Relaxed surfaces of MgCu4In (F-43m)

Miller indices refer to the conventional cell with roughly a = 7.0 Å. A slab's termination, or an adsorbate's site, needn't be the most stable one. Unless it was free, the lattice is the bulk crystal's, which may come from another functional.

A (111) slab (12 Cu, 3 In and 3 Mg atoms), relaxed in RPBE with the first 9 atoms held:
18
Lattice="5.0691 0 0 -2.5345 4.3899 0 0 0 25.2029" pbc="T T F"
In 2.535 1.463 5.983
Cu 0 2.927 6.414
Mg 0 0 6.948
Cu -1.258 2.201 8.527
Cu 1.258 2.201 8.527
Cu 0 4.379 8.527
In 0 0 10.059
Cu 2.535 1.463 10.581
Mg 0 2.927 11.094
Cu 1.272 0.734 12.649
Cu 3.797 0.734 12.649
Cu 2.535 2.921 12.649
In 0 2.927 14.127
Cu 0 0 14.7
Mg 2.535 1.463 15.356
Cu 0 1.479 16.683
Cu -1.254 3.651 16.683
Cu 1.254 3.651 16.683

A (111) slab with H added as an adsorbate (36 Cu, 1 H, 9 In and 9 Mg atoms), relaxed in RPBE with the first 27 atoms held:
55
Lattice="0 8.7799 0 -7.6036 4.3899 0 0 0 25.2029" pbc="T T F"
In -2.535 1.463 5.983
In -5.069 5.853 5.983
In 0 5.853 5.983
Cu -5.069 2.927 6.414
Cu 0 2.927 6.414
Cu -2.535 7.317 6.414
Mg 0 0 6.948
Mg -2.535 4.39 6.948
Mg -5.069 8.78 6.948
Cu -3.811 2.201 8.527
Cu -1.258 2.201 8.527
Cu -5.069 4.379 8.527
Cu 0 4.379 8.527
Cu -6.346 6.59 8.527
Cu -3.792 6.59 8.527
Cu -1.277 6.59 8.527
Cu -2.535 8.769 8.527
Cu -6.327 10.98 8.527
In 0 0 10.059
In -2.535 4.39 10.059
In -5.069 8.78 10.059
Cu -2.535 1.463 10.581
Cu -5.069 5.853 10.581
Cu 0 5.853 10.581
Mg -5.069 2.927 11.094
Mg 0 2.927 11.094
Mg -2.535 7.317 11.094
Cu -2.539 2.924 12.631
Cu -6.332 5.12 12.631
Cu -1.267 5.126 12.631
Cu -5.065 7.314 12.631
Cu -6.337 9.516 12.631
Cu -1.272 9.509 12.631
Cu -3.804 5.123 12.701
Cu 0 7.314 12.701
Cu -3.799 9.513 12.701
In -5.069 2.927 14.13
In 0 2.927 14.129
In -2.535 7.317 14.13
Cu 0 0.108 14.728
Cu -2.441 4.336 14.728
Cu -5.162 8.726 14.728
Mg -2.527 1.468 15.362
Mg 0 5.844 15.362
Mg -5.077 5.858 15.362
Cu -6.324 3.65 16.658
Cu -3.815 3.651 16.658
Cu -2.535 5.868 16.658
Cu -3.788 8.041 16.658
Cu -1.28 8.04 16.658
Cu -5.068 10.258 16.658
Cu 0 1.469 16.803
Cu -1.262 3.655 16.803
Cu -6.341 8.045 16.803
H 0 2.927 17.769

A (111) slab with H added as an adsorbate (36 Cu, 1 H, 9 In and 9 Mg atoms), relaxed in RPBE with the first 27 atoms held:
55
Lattice="0 8.7799 0 -7.6036 4.3899 0 0 0 25.2029" pbc="T T F"
In -2.535 1.463 5.983
In -5.069 5.853 5.983
In 0 5.853 5.983
Cu -5.069 2.927 6.414
Cu 0 2.927 6.414
Cu -2.535 7.317 6.414
Mg 0 0 6.948
Mg -2.535 4.39 6.948
Mg -5.069 8.78 6.948
Cu -3.811 2.201 8.527
Cu -1.258 2.201 8.527
Cu -5.069 4.379 8.527
Cu 0 4.379 8.527
Cu -6.346 6.59 8.527
Cu -3.792 6.59 8.527
Cu -1.277 6.59 8.527
Cu -2.535 8.769 8.527
Cu -6.327 10.98 8.527
In 0 0 10.059
In -2.535 4.39 10.059
In -5.069 8.78 10.059
Cu -2.535 1.463 10.581
Cu -5.069 5.853 10.581
Cu 0 5.853 10.581
Mg -5.069 2.927 11.094
Mg 0 2.927 11.094
Mg -2.535 7.317 11.094
Cu -1.275 0.736 12.624
Cu -6.329 5.126 12.624
Cu 0 7.308 12.624
Cu -2.537 2.921 12.655
Cu -3.805 5.127 12.655
Cu -1.261 5.122 12.655
Cu -5.066 7.311 12.655
Cu -6.343 9.512 12.655
Cu -3.798 9.517 12.655
In -5.101 2.945 14.166
In 0 2.89 14.166
In -2.503 7.335 14.166
Cu 0 0 14.67
Cu -2.535 4.39 14.697
Cu -5.069 8.78 14.697
Mg -2.545 1.47 15.377
Mg 0 5.841 15.377
Mg -5.058 5.859 15.377
Cu -1.258 3.645 16.682
Cu -3.818 3.657 16.682
Cu -2.527 5.868 16.682
Cu -6.346 8.035 16.682
Cu -3.785 8.047 16.682
Cu -5.076 10.258 16.682
Cu 0 1.476 16.76
Cu -6.326 3.652 16.76
Cu -1.278 8.042 16.76
H 0 0 17.693

A (111) slab with H added as an adsorbate (36 Cu, 1 H, 9 In and 9 Mg atoms), relaxed in RPBE with the first 27 atoms held:
55
Lattice="0 8.7799 0 -7.6036 4.3899 0 0 0 25.2029" pbc="T T F"
Cu 0 1.479 6.024
Cu -6.323 3.651 6.024
Cu -3.815 3.651 6.024
Cu -1.254 3.651 6.024
Cu -2.535 5.869 6.024
Cu -6.35 8.041 6.024
Cu -3.788 8.041 6.024
Cu -1.281 8.041 6.024
Cu -5.069 10.259 6.024
Mg -2.535 1.463 7.352
Mg -5.069 5.853 7.352
Mg 0 5.853 7.352
Cu 0 0 8.006
Cu -2.535 4.39 8.006
Cu -5.069 8.78 8.006
In -5.069 2.927 8.579
In 0 2.927 8.579
In -2.535 7.317 8.579
Cu -1.271 0.734 10.059
Cu -2.535 2.922 10.059
Cu -6.332 5.124 10.059
Cu -3.806 5.124 10.059
Cu -1.263 5.124 10.059
Cu -5.069 7.312 10.059
Cu 0 7.312 10.059
Cu -6.34 9.514 10.059
Cu -3.798 9.514 10.059
Mg -7.598 7.311 11.633
Mg -2.54 7.311 11.633
Mg -5.069 11.698 11.646
Cu -5.069 5.857 12.122
Cu -7.579 10.242 12.132
Cu -2.559 10.242 12.132
In -2.524 4.382 12.615
In -0.01 8.772 12.615
In -5.069 8.775 12.664
Cu -1.261 2.19 14.169
Cu -5.069 4.367 14.171
Cu -6.346 6.553 14.211
Cu -3.792 6.554 14.21
Cu -1.273 6.58 14.169
Cu -7.587 8.75 14.176
Cu -2.551 8.75 14.177
Cu -6.323 10.978 14.244
Cu -3.815 10.978 14.245
Mg -2.535 4.364 15.71
Mg -7.602 13.144 15.711
Mg -5.069 8.817 15.775
Cu -0.011 2.894 16.3
Cu -2.522 7.284 16.3
Cu -5.069 2.974 16.367
In -0.05 5.814 16.728
In -2.484 10.204 16.729
In -5.068 5.942 16.802
H -5.081 4.021 17.606
